Relaxed surfaces of CuPd10Sc12Sb12Ba2S2 (Pmm2)

Miller indices refer to the conventional cell with roughly a = 4.5 Å, b = 4.5 Å, c = 44.4 Å. A slab's termination, or an adsorbate's site, needn't be the most stable one. Unless it was free, the lattice is the bulk crystal's, which may come from another functional.

A (110) slab with Ba6S6Sb12Sc12 beyond the crystal's formula (Ba12Cu3Pd30S12Sb48Sc48), relaxed in r2SCAN:
153
Lattice="6.3022 0 0 0 44.3289 0 0 0 31.5555" pbc="T T F"
Ba 1.537 20.535 7.861
S 4.695 20.821 7.942
S 1.572 23.473 7.938
Ba 4.729 23.781 7.865
Sb 1.593 1.619 10.894
Sb 4.743 4.755 10.894
Sb 1.589 7.903 10.899
Sb 4.742 11.033 10.913
Ba 4.637 20.343 10.93
Ba 1.627 24.029 10.93
Sb 1.594 33.407 10.915
Sb 4.749 36.535 10.899
Sb 1.594 39.677 10.896
Sb 4.745 42.811 10.895
S 1.473 19.884 10.989
S 4.781 24.424 10.977
Sb 4.763 30.213 10.985
Sc 4.742 1.601 11.062
Sc 1.591 4.738 11.064
Sc 4.734 7.867 11.072
Sc 1.579 11.02 11.115
Sb 1.628 14.263 11.079
Sb 4.651 17.037 11.136
Sb 1.572 27.316 11.067
Sc 4.737 33.354 11.095
Sc 1.595 36.523 11.068
Sc 4.74 39.655 11.063
Sc 1.592 42.796 11.062
Sc 4.629 14.083 11.188
Sc 1.684 30.29 11.154
Sc 4.949 27.032 11.415
Sc 1.334 17.331 11.481
Pd 0.023 0.046 12.615
Pd 3.174 3.181 12.615
Pd 0.023 6.316 12.616
Pd 3.173 9.455 12.63
Pd 3.178 34.969 12.622
Pd 0.024 38.106 12.616
Pd 3.174 41.24 12.615
Pd 0.016 12.601 12.66
Pd 0.03 31.828 12.65
Cu 3.165 15.726 12.813
Pd 3.211 28.677 12.763
Sc 1.599 1.609 14.156
Sb 4.75 1.612 14.195
Sb 1.599 4.745 14.196
Sc 4.75 4.743 14.156
Sc 1.599 7.875 14.159
Sb 4.75 7.881 14.199
Sb 1.601 11.018 14.216
Sc 4.747 11.02 14.172
Sc 1.575 14.158 14.219
Sc 4.759 17.632 14.211
S 4.714 20.319 14.183
Ba 1.562 20.592 14.165
Ba 4.747 23.724 14.161
S 1.592 24.022 14.176
Sc 1.573 26.811 14.171
Sb 1.591 30.222 14.235
Sc 4.773 30.247 14.208
Sc 1.602 33.393 14.169
Sb 4.749 33.399 14.205
Sb 1.6 36.537 14.197
Sc 4.751 36.535 14.158
Sc 1.599 39.669 14.157
Sb 4.75 39.672 14.196
Sb 1.599 42.806 14.195
Sc 4.75 42.804 14.156
Sb 4.755 14.229 14.256
Sb 1.599 17.253 14.348
Sb 4.722 27.044 14.319
Pd 3.174 0.046 15.778
Pd 0.023 3.18 15.778
Pd 3.174 6.313 15.778
Pd 0.023 9.447 15.778
Pd 3.174 12.596 15.778
Cu 0.023 15.744 15.778
Pd 0.023 28.637 15.778
Pd 3.174 31.83 15.778
Pd 0.023 34.975 15.778
Pd 3.174 38.108 15.778
Pd 0.023 41.241 15.778
Sb 4.75 17.253 17.208
Sb 1.627 27.044 17.236
Sb 4.748 11.018 17.34
Sb 1.593 14.229 17.3
Sc 4.774 14.158 17.336
Sc 1.589 17.632 17.345
Sc 1.576 30.247 17.348
Sb 4.757 30.222 17.321
Sb 1.599 1.612 17.36
Sc 4.75 1.609 17.399
Sc 1.598 4.743 17.399
Sb 4.75 4.745 17.359
Sb 1.598 7.881 17.356
Sc 4.749 7.875 17.396
Sc 1.602 11.02 17.384
S 1.635 20.319 17.372
Ba 4.786 20.592 17.391
Ba 1.601 23.724 17.394
S 4.756 24.022 17.379
Sc 4.775 26.811 17.385
Sb 1.599 33.399 17.35
Sc 4.746 33.393 17.387
Sc 1.598 36.535 17.397
Sb 4.749 36.537 17.359
Sb 1.598 39.672 17.36
Sc 4.75 39.669 17.399
Sc 1.599 42.804 17.399
Sb 4.75 42.806 17.36
Cu 3.183 15.726 18.743
Pd 3.138 28.677 18.792
Pd 0.024 0.046 18.941
Pd 3.175 3.181 18.941
Pd 0.023 6.316 18.939
Pd 3.176 9.455 18.925
Pd 0.03 12.601 18.895
Pd 0.016 31.828 18.905
Pd 3.17 34.969 18.934
Pd 0.023 38.106 18.94
Pd 3.175 41.24 18.941
Sc 5.014 17.331 20.074
Sc 1.399 27.032 20.141
Sc 4.77 11.02 20.441
Sc 1.719 14.083 20.368
Sb 1.698 17.037 20.419
Sc 4.664 30.29 20.402
Sc 1.607 1.601 20.494
Sc 4.758 4.738 20.491
Sc 1.614 7.867 20.483
Sb 4.721 14.263 20.477
Sb 4.777 27.316 20.489
Sc 1.611 33.354 20.46
Sc 4.753 36.523 20.488
Sc 1.608 39.655 20.493
Sc 4.757 42.796 20.494
Sb 1.606 11.033 20.642
S 4.876 19.884 20.567
Ba 1.711 20.343 20.626
Ba 4.722 24.029 20.625
S 1.567 24.424 20.578
Sb 1.586 30.213 20.571
Sb 4.755 33.407 20.64
Sb 4.756 1.619 20.661
Sb 1.605 4.755 20.662
Sb 4.759 7.903 20.656
Sb 1.6 36.535 20.656
Sb 4.754 39.677 20.66
Sb 1.603 42.811 20.661
S 1.653 20.821 23.613
S 4.777 23.473 23.617
Ba 4.811 20.535 23.694
Ba 1.619 23.781 23.691

A (110) slab with Ba6S6Sb14Sc12 beyond the crystal's formula (Ba12Cu3Pd30S12Sb50Sc48), relaxed in r2SCAN:
155
Lattice="6.3022 0 0 0 44.3289 0 0 0 31.5555" pbc="T T F"
Ba 4.699 23.712 7.787
Ba 1.501 20.411 7.853
S 4.661 20.776 7.933
S 1.541 23.396 7.905
Sb 0.509 15.689 9.265
Sb 1.599 1.617 10.897
Sb 4.749 4.762 10.904
Sb 1.621 7.871 10.916
Sb 4.754 11.04 10.936
Ba 4.609 20.605 10.937
Ba 1.597 23.98 10.877
Sb 1.591 33.405 10.915
Sb 4.748 36.535 10.9
Sb 1.595 39.676 10.897
Sb 4.747 42.812 10.897
Sc 4.917 14.381 11.04
S 1.429 20.125 11.016
S 4.756 24.378 10.963
Sb 4.757 30.211 10.98
Sc 4.748 1.609 11.065
Sc 1.584 4.728 11.071
Sc 4.765 7.906 11.091
Sc 1.515 10.895 11.101
Sb 1.917 14.085 11.119
Sb 1.56 27.296 11.071
Sc 1.67 30.279 11.147
Sc 4.732 33.351 11.092
Sc 1.594 36.523 11.067
Sc 4.741 39.657 11.063
Sc 1.593 42.797 11.062
Sb 4.492 17.352 11.332
Sc 1.347 17.528 11.392
Sc 4.929 27.01 11.407
Pd 0.024 0.049 12.616
Pd 3.176 3.184 12.619
Pd 0.027 6.326 12.628
Pd 0.057 12.668 12.615
Pd 0.027 31.826 12.647
Pd 3.177 34.969 12.621
Pd 0.024 38.106 12.616
Pd 3.175 41.242 12.615
Pd 3.175 9.464 12.65
Cu 3.144 15.752 12.804
Pd 3.203 28.679 12.752
Sc 1.599 1.613 14.158
Sb 4.751 1.615 14.197
Sb 1.602 4.751 14.199
Sc 4.752 4.751 14.159
Sc 1.596 7.893 14.173
Sb 4.756 7.9 14.211
Sb 1.601 11.056 14.211
Sc 4.762 11.066 14.151
Sc 1.57 14.205 14.234
Sb 4.766 14.273 14.216
Sc 4.714 17.728 14.234
S 4.715 20.411 14.224
Ba 1.562 20.658 14.158
Ba 4.738 23.755 14.164
S 1.584 24.048 14.168
Sc 1.566 26.81 14.159
Sb 1.59 30.225 14.233
Sc 4.77 30.247 14.204
Sc 1.601 33.392 14.167
Sb 4.748 33.4 14.205
Sb 1.6 36.537 14.197
Sc 4.751 36.535 14.158
Sc 1.599 39.67 14.157
Sb 4.75 39.673 14.196
Sb 1.599 42.808 14.196
Sc 4.75 42.806 14.156
Sb 1.561 17.289 14.32
Sb 4.716 27.06 14.315
Pd 3.174 0.048 15.778
Pd 0.023 3.185 15.778
Pd 3.174 6.324 15.778
Pd 0.023 9.488 15.778
Pd 3.174 12.645 15.778
Cu 0.023 15.779 15.778
Pd 0.023 28.64 15.778
Pd 3.174 31.831 15.778
Pd 0.023 34.975 15.778
Pd 3.174 38.109 15.778
Pd 0.023 41.243 15.778
Sb 4.787 17.289 17.235
Sb 1.632 27.06 17.24
Sb 1.592 7.9 17.345
Sb 4.747 11.056 17.345
Sc 4.778 14.205 17.322
Sb 1.582 14.273 17.34
Sc 1.635 17.728 17.322
S 1.634 20.411 17.332
Sb 4.759 30.225 17.323
Sb 1.597 1.615 17.358
Sc 4.749 1.613 17.398
Sc 1.597 4.751 17.397
Sb 4.747 4.751 17.356
Sc 4.752 7.893 17.383
Sc 1.587 11.066 17.405
Ba 4.787 20.658 17.397
Ba 1.611 23.755 17.391
S 4.765 24.048 17.387
Sc 4.782 26.81 17.396
Sc 1.579 30.247 17.352
Sb 1.6 33.4 17.351
Sc 4.748 33.392 17.388
Sc 1.598 36.535 17.398
Sb 4.749 36.537 17.359
Sb 1.598 39.673 17.36
Sc 4.749 39.67 17.399
Sc 1.598 42.806 17.399
Sb 4.749 42.808 17.36
Cu 3.204 15.752 18.751
Pd 3.145 28.679 18.803
Pd 0.022 0.049 18.94
Pd 3.172 3.184 18.937
Pd 0.02 6.326 18.928
Pd 3.174 9.464 18.905
Pd 6.292 12.668 18.94
Pd 0.02 31.826 18.908
Pd 3.172 34.969 18.934
Pd 0.023 38.106 18.94
Pd 3.174 41.242 18.94
Sc 1.42 27.01 20.148
Sb 1.857 17.352 20.223
Sc 5.001 17.528 20.163
Sb 4.431 14.085 20.437
Sc 4.679 30.279 20.408
Sc 1.6 1.609 20.49
Sc 4.765 4.728 20.485
Sc 1.584 7.906 20.464
Sc 4.833 10.895 20.454
Sc 1.432 14.381 20.516
S 4.919 20.125 20.539
Sb 4.788 27.296 20.485
Sc 1.616 33.351 20.464
Sc 4.755 36.523 20.489
Sc 1.607 39.657 20.493
Sc 4.756 42.797 20.493
Sb 4.728 7.871 20.639
Sb 1.594 11.04 20.619
Ba 1.739 20.605 20.619
S 1.592 24.378 20.592
Sb 1.591 30.211 20.576
Sb 4.757 33.405 20.64
Sb 4.749 1.617 20.658
Sb 1.6 4.762 20.652
Ba 4.752 23.98 20.678
Sb 1.6 36.535 20.655
Sb 4.753 39.676 20.659
Sb 1.601 42.812 20.659
Sb 5.839 15.689 22.29
S 1.688 20.776 23.622
Ba 4.847 20.411 23.702
S 4.808 23.396 23.651
Ba 1.649 23.712 23.769

A (110) slab with Ba6Pd2S6Sb12Sc12 beyond the crystal's formula (Ba12Cu3Pd32S12Sb48Sc48), relaxed in r2SCAN:
155
Lattice="6.3022 0 0 0 44.3289 0 0 0 31.5555" pbc="T T F"
Ba 1.538 20.535 7.847
Ba 4.729 23.781 7.848
S 4.696 20.822 7.926
S 1.572 23.472 7.921
Pd 3.168 0.052 9.83
Sb 1.492 1.773 10.89
Sb 4.732 4.837 10.917
Sb 1.58 7.969 10.906
Sb 4.741 11.083 10.912
Ba 4.64 20.391 10.922
Ba 1.625 23.986 10.921
Sb 1.596 33.36 10.914
Sb 4.759 36.47 10.907
Sb 1.607 39.595 10.919
Sb 4.846 42.66 10.89
S 1.474 19.933 10.987
S 4.78 24.377 10.973
Sb 4.764 30.169 10.98
Sc 4.781 1.723 11.079
Sc 1.621 4.86 11.072
Sc 4.735 7.925 11.081
Sc 1.584 11.08 11.114
Sb 1.626 14.309 11.073
Sb 4.649 17.082 11.132
Sb 1.573 27.275 11.062
Sc 1.683 30.248 11.149
Sc 4.736 33.303 11.094
Sc 1.595 36.47 11.077
Sc 4.714 39.543 11.072
Sc 1.555 42.682 11.076
Sc 4.63 14.13 11.183
Sc 4.949 26.994 11.412
Sc 1.335 17.375 11.479
Pd 0.021 0.048 12.591
Pd 3.153 3.225 12.623
Pd 0.024 6.375 12.636
Pd 3.171 9.508 12.634
Pd 0.03 31.783 12.648
Pd 3.179 34.919 12.626
Pd 0.022 38.05 12.636
Pd 3.194 41.201 12.623
Pd 0.013 12.649 12.658
Cu 3.165 15.767 12.807
Pd 3.208 28.639 12.758
Sc 1.595 1.619 14.147
Sc 4.753 42.797 14.147
Sb 4.744 1.624 14.189
Sb 1.59 4.784 14.206
Sc 4.749 4.78 14.164
Sc 1.601 7.926 14.168
Sb 4.746 7.931 14.206
Sb 1.598 11.069 14.216
Sc 4.746 11.07 14.172
Sc 1.575 14.201 14.217
Sc 4.759 17.664 14.208
S 4.714 20.338 14.182
Ba 1.563 20.615 14.164
Ba 4.747 23.706 14.161
S 1.592 24.008 14.174
Sc 1.573 26.776 14.168
Sb 1.592 30.182 14.233
Sc 4.772 30.206 14.206
Sc 1.602 33.346 14.169
Sb 4.751 33.352 14.205
Sb 1.604 36.49 14.203
Sc 4.749 36.487 14.167
Sc 1.6 39.636 14.164
Sb 4.758 39.638 14.206
Sb 1.604 42.798 14.188
Sb 4.754 14.273 14.254
Sb 1.599 17.286 14.346
Sb 4.721 27.015 14.317
Pd 3.174 0.048 15.778
Pd 0.023 3.192 15.778
Pd 3.174 6.353 15.778
Pd 0.023 9.499 15.778
Pd 3.174 12.643 15.778
Cu 0.023 15.782 15.778
Pd 0.023 28.601 15.778
Pd 3.174 31.786 15.778
Pd 0.023 34.926 15.778
Pd 3.174 38.071 15.778
Pd 0.023 41.233 15.778
Sb 4.749 17.286 17.209
Sb 1.627 27.015 17.238
Sb 4.758 4.784 17.349
Sb 1.603 7.931 17.35
Sb 4.75 11.069 17.34
Sc 4.774 14.201 17.338
Sb 1.594 14.273 17.301
Sc 1.589 17.664 17.348
Sc 1.576 30.206 17.349
Sb 4.757 30.182 17.322
Sb 1.59 39.638 17.35
Sb 1.605 1.624 17.367
Sc 4.753 1.619 17.408
Sc 1.599 4.78 17.392
Sc 4.748 7.926 17.388
Sc 1.603 11.07 17.383
S 1.634 20.338 17.373
Ba 4.785 20.615 17.391
Ba 1.602 23.706 17.395
S 4.757 24.008 17.381
Sc 4.776 26.776 17.387
Sc 4.746 33.346 17.386
Sb 1.598 33.352 17.35
Sc 1.6 36.487 17.389
Sb 4.744 36.49 17.352
Sc 4.749 39.636 17.392
Sc 1.596 42.797 17.408
Sb 4.744 42.798 17.368
Cu 3.183 15.767 18.749
Pd 3.14 28.639 18.797
Pd 3.195 3.225 18.932
Pd 0.023 6.375 18.92
Pd 3.178 9.508 18.922
Pd 0.033 12.649 18.897
Pd 0.016 31.783 18.907
Pd 3.17 34.919 18.929
Pd 0.024 38.05 18.92
Pd 3.154 41.201 18.933
Pd 0.026 0.048 18.965
Sc 5.014 17.375 20.077
Sc 1.399 26.994 20.144
Sc 4.765 11.08 20.442
Sc 1.719 14.13 20.373
Sb 1.699 17.082 20.423
Sc 4.665 30.248 20.407
Sc 1.567 1.723 20.477
Sc 4.727 4.86 20.483
Sc 1.614 7.925 20.474
Sb 4.723 14.309 20.482
Sb 4.776 27.275 20.494
Sc 1.613 33.303 20.462
Sc 4.753 36.47 20.478
Sc 1.634 39.543 20.484
Sc 4.794 42.682 20.479
Sb 1.617 4.837 20.638
Sb 4.769 7.969 20.649
Sb 1.608 11.083 20.644
S 4.875 19.933 20.569
Ba 1.709 20.391 20.633
Ba 4.724 23.986 20.635
S 1.568 24.377 20.582
Sb 1.585 30.169 20.576
Sb 4.752 33.36 20.641
Sb 1.589 36.47 20.649
Sb 4.741 39.595 20.636
Sb 4.857 1.773 20.665
Sb 1.502 42.66 20.666
Pd 3.181 0.052 21.726
S 1.653 20.822 23.629
S 4.777 23.472 23.635
Ba 4.81 20.535 23.709
Ba 1.619 23.781 23.707

A (110) slab with Ba6S6Sb12Sc10 beyond the crystal's formula (Ba12Cu3Pd30S12Sb48Sc46), relaxed in r2SCAN:
151
Lattice="6.3022 0 0 0 44.3289 0 0 0 31.5555" pbc="T T F"
Ba 4.751 23.792 7.848
Ba 1.566 20.543 7.858
S 4.723 20.838 7.933
S 1.595 23.488 7.928
Sb 1.575 1.593 10.899
Sb 4.716 4.716 10.921
Ba 4.671 20.379 10.919
Ba 1.641 24.023 10.916
Sb 1.594 33.401 10.912
Sb 4.748 36.523 10.896
Sb 1.591 39.66 10.893
Sb 4.738 42.788 10.894
Sb 1.535 7.853 10.983
S 1.513 19.937 11.001
S 4.794 24.428 10.977
Sb 4.762 30.211 10.981
Sc 4.732 1.597 11.058
Sc 1.572 4.754 11.056
Sc 4.685 7.838 11.066
Sb 4.809 10.996 11.062
Sb 1.702 14.339 11.145
Sb 1.575 27.314 11.069
Sc 1.684 30.292 11.149
Sc 4.741 33.36 11.088
Sc 1.599 36.525 11.06
Sc 4.743 39.655 11.055
Sc 1.593 42.796 11.054
Sc 4.683 14.096 11.168
Sb 4.698 17.088 11.187
Sc 4.955 27.041 11.412
Sc 1.371 17.335 11.476
Pd 0.013 0.017 12.61
Pd 3.155 3.143 12.616
Pd 6.29 6.264 12.64
Pd 3.216 9.391 12.62
Pd 0.029 31.826 12.646
Pd 3.177 34.962 12.618
Pd 0.021 38.092 12.611
Pd 3.169 41.219 12.61
Pd 6.277 12.676 12.676
Cu 3.203 15.775 12.846
Pd 3.21 28.681 12.761
Sc 1.588 7.887 14.14
Sb 1.608 11.017 14.139
Sc 1.592 1.587 14.157
Sb 4.741 1.586 14.194
Sb 1.587 4.725 14.203
Sc 4.732 4.713 14.17
Sb 4.743 7.861 14.227
Sc 4.744 11.017 14.159
Sc 1.595 14.132 14.191
Sc 4.789 17.65 14.201
S 4.731 20.339 14.189
Ba 1.578 20.628 14.152
Ba 4.751 23.746 14.155
S 1.596 24.021 14.177
Sc 1.573 26.824 14.167
Sb 1.591 30.227 14.233
Sc 4.773 30.252 14.207
Sc 1.601 33.392 14.167
Sb 4.748 33.397 14.203
Sb 1.599 36.529 14.195
Sc 4.75 36.529 14.156
Sc 1.597 39.658 14.155
Sb 4.748 39.658 14.193
Sb 1.594 42.787 14.193
Sc 4.746 42.786 14.156
Sb 4.771 14.251 14.274
Sb 4.723 27.054 14.319
Sb 1.615 17.272 14.366
Pd 3.174 0.014 15.778
Pd 0.023 3.137 15.778
Pd 3.174 6.278 15.778
Pd 0.023 9.459 15.778
Pd 3.174 12.61 15.778
Cu 0.023 15.76 15.778
Pd 0.023 28.643 15.778
Pd 3.174 31.831 15.778
Pd 0.023 34.968 15.778
Pd 3.174 38.094 15.778
Pd 0.023 41.219 15.778
Sb 4.733 17.272 17.19
Sb 1.626 27.054 17.237
Sb 1.606 7.861 17.328
Sb 1.578 14.251 17.281
Sb 4.757 30.227 17.322
Sc 1.575 30.252 17.349
Sb 1.607 1.586 17.361
Sc 4.757 1.587 17.399
Sc 1.616 4.713 17.386
Sb 4.761 4.725 17.352
Sc 4.761 7.887 17.416
Sc 1.605 11.017 17.396
Sb 4.741 11.017 17.417
Sc 4.754 14.132 17.365
Sc 1.56 17.65 17.355
S 1.617 20.339 17.366
Ba 4.77 20.628 17.403
Ba 1.597 23.746 17.401
S 4.752 24.021 17.378
Sc 4.775 26.824 17.388
Sb 1.6 33.397 17.352
Sc 4.747 33.392 17.389
Sc 1.599 36.529 17.399
Sb 4.75 36.529 17.361
Sb 1.601 39.658 17.362
Sc 4.752 39.658 17.4
Sc 1.603 42.786 17.4
Sb 4.754 42.787 17.363
Cu 3.146 15.775 18.709
Pd 3.138 28.681 18.794
Pd 0.033 0.017 18.945
Pd 3.194 3.143 18.939
Pd 0.058 6.264 18.915
Pd 3.132 9.391 18.936
Pd 0.071 12.676 18.88
Pd 0.017 31.826 18.91
Pd 3.172 34.962 18.938
Pd 0.025 38.092 18.945
Pd 3.179 41.219 18.946
Sc 4.977 17.335 20.079
Sc 1.393 27.041 20.144
Sc 1.665 14.096 20.388
Sb 4.646 14.339 20.411
Sb 1.651 17.088 20.369
Sc 4.665 30.292 20.407
Sc 1.616 1.597 20.498
Sc 4.776 4.754 20.499
Sc 1.664 7.838 20.49
Sb 1.54 10.996 20.494
Sb 4.773 27.314 20.486
Sc 1.608 33.36 20.467
Sc 4.75 36.525 20.495
Sc 1.605 39.655 20.5
Sc 4.755 42.796 20.501
Sb 1.633 4.716 20.634
Sb 4.813 7.853 20.573
S 4.835 19.937 20.554
Ba 1.677 20.379 20.636
Ba 4.708 24.023 20.639
S 1.554 24.428 20.578
Sb 1.586 30.211 20.574
Sb 4.755 33.401 20.643
Sb 4.774 1.593 20.657
Sb 1.6 36.523 20.66
Sb 4.757 39.66 20.663
Sb 1.611 42.788 20.662
S 1.625 20.838 23.622
S 4.754 23.488 23.628
Ba 4.783 20.543 23.697
Ba 1.597 23.792 23.707

A (110) slab with Ba6S6Sb14Sc10 beyond the crystal's formula (Ba12Cu3Pd30S12Sb50Sc46), relaxed in r2SCAN:
153
Lattice="6.3022 0 0 0 44.3289 0 0 0 31.5555" pbc="T T F"
Ba 1.504 20.524 7.799
Ba 4.681 23.807 7.843
S 4.659 20.826 7.903
S 1.525 23.454 7.924
Sb 6.187 28.482 9.4
Sb 1.601 1.625 10.896
Sb 4.746 4.763 10.894
Sb 1.589 7.912 10.9
Sb 4.739 11.045 10.912
Ba 4.622 20.391 10.9
Ba 1.549 23.7 10.935
Sb 1.624 39.683 10.926
Sb 4.766 42.813 10.903
S 1.46 19.951 10.983
S 4.708 24.118 11.009
Sb 4.807 36.556 10.984
Sc 4.74 1.589 11.063
Sc 1.587 4.731 11.064
Sc 4.729 7.865 11.072
Sc 1.573 11.021 11.113
Sb 1.625 14.282 11.076
Sb 4.645 17.062 11.131
Sc 1.654 30.33 11.058
Sb 4.661 30.281 11.077
Sb 1.586 33.379 11.07
Sc 1.668 36.548 11.077
Sc 4.765 39.624 11.067
Sc 1.604 42.785 11.067
Sc 4.63 14.1 11.183
Sb 1.599 27.02 11.184
Sc 4.785 26.729 11.384
Sc 1.335 17.362 11.479
Pd 0.032 0.058 12.615
Pd 3.178 3.19 12.614
Pd 0.024 6.325 12.616
Pd 3.172 9.464 12.629
Pd 0.063 31.693 12.645
Pd 3.151 34.993 12.624
Pd 3.194 41.253 12.623
Pd 0.015 12.61 12.655
Pd 3.167 28.591 12.665
Pd 0.066 38.126 12.651
Cu 3.164 15.735 12.804
Sb 4.749 33.334 14.147
Sc 4.767 36.49 14.142
Sc 1.602 1.614 14.158
Sb 4.754 1.618 14.195
Sc 4.751 4.748 14.156
Sb 1.601 4.752 14.195
Sc 1.599 7.88 14.159
Sb 4.751 7.888 14.198
Sb 1.599 11.026 14.213
Sc 4.747 11.027 14.17
Sc 1.576 14.16 14.215
Sc 4.759 17.631 14.201
S 4.705 20.289 14.175
Ba 1.553 20.567 14.177
Ba 4.724 23.651 14.196
S 1.57 23.948 14.184
Sc 1.562 26.727 14.23
Sb 1.59 30.133 14.232
Sc 4.765 30.176 14.208
Sc 1.607 33.344 14.161
Sb 1.611 36.515 14.229
Sc 1.619 39.675 14.175
Sb 4.762 39.665 14.206
Sb 1.607 42.813 14.197
Sc 4.756 42.808 14.159
Sb 4.753 14.235 14.252
Sb 1.597 17.243 14.347
Sb 4.685 26.989 14.284
Pd 3.174 0.061 15.778
Pd 0.023 3.192 15.778
Pd 3.174 6.323 15.778
Pd 0.023 9.457 15.778
Pd 3.174 12.602 15.778
Cu 0.023 15.739 15.778
Pd 0.023 28.524 15.778
Pd 3.174 31.749 15.778
Pd 0.023 34.92 15.778
Pd 3.174 38.108 15.778
Pd 0.023 41.26 15.778
Sb 4.751 17.243 17.208
Sb 4.749 11.026 17.342
Sb 1.596 14.235 17.304
Sc 4.773 14.16 17.341
Sc 4.787 26.727 17.326
Sb 1.663 26.989 17.271
Sb 4.759 30.133 17.323
Sc 1.584 30.176 17.348
Sb 4.737 36.515 17.326
Sb 1.586 39.665 17.349
Sb 1.594 1.618 17.361
Sc 4.746 1.614 17.398
Sc 1.597 4.748 17.399
Sb 4.748 4.752 17.361
Sb 1.597 7.888 17.357
Sc 4.749 7.88 17.396
Sc 1.602 11.027 17.386
Sc 1.589 17.631 17.354
S 1.643 20.289 17.38
Ba 4.795 20.567 17.379
Ba 1.624 23.651 17.359
S 4.778 23.948 17.371
Sb 1.6 33.334 17.409
Sc 4.742 33.344 17.394
Sc 1.581 36.49 17.413
Sc 4.73 39.675 17.381
Sc 1.592 42.808 17.397
Sb 4.742 42.813 17.359
Cu 3.185 15.735 18.752
Pd 0.014 0.058 18.94
Pd 3.171 3.19 18.942
Pd 0.022 6.325 18.94
Pd 3.176 9.464 18.926
Pd 0.032 12.61 18.9
Pd 3.181 28.591 18.89
Pd 6.285 31.693 18.911
Pd 3.197 34.993 18.932
Pd 6.283 38.126 18.905
Pd 3.155 41.253 18.933
Sc 5.013 17.362 20.077
Sc 1.564 26.729 20.171
Sc 4.776 11.021 20.443
Sc 1.718 14.1 20.373
Sb 1.704 17.062 20.425
Sb 4.749 27.02 20.372
Sc 1.609 1.589 20.493
Sc 4.762 4.731 20.491
Sc 1.619 7.865 20.484
Sb 4.723 14.282 20.48
S 1.64 24.118 20.547
Sb 1.688 30.281 20.478
Sc 4.695 30.33 20.497
Sb 4.762 33.379 20.485
Sc 4.68 36.548 20.478
Sc 1.583 39.624 20.489
Sc 4.744 42.785 20.489
Sb 1.61 11.045 20.643
S 4.889 19.951 20.572
Ba 4.799 23.7 20.62
Sb 1.541 36.556 20.572
Sb 4.724 39.683 20.63
Sb 4.747 1.625 20.659
Sb 1.602 4.763 20.661
Sb 4.759 7.912 20.656
Ba 1.726 20.391 20.655
Sb 1.583 42.813 20.653
Sb 0.162 28.482 22.156
S 4.824 23.454 23.632
S 1.689 20.826 23.653
Ba 1.668 23.807 23.713
Ba 4.845 20.524 23.757
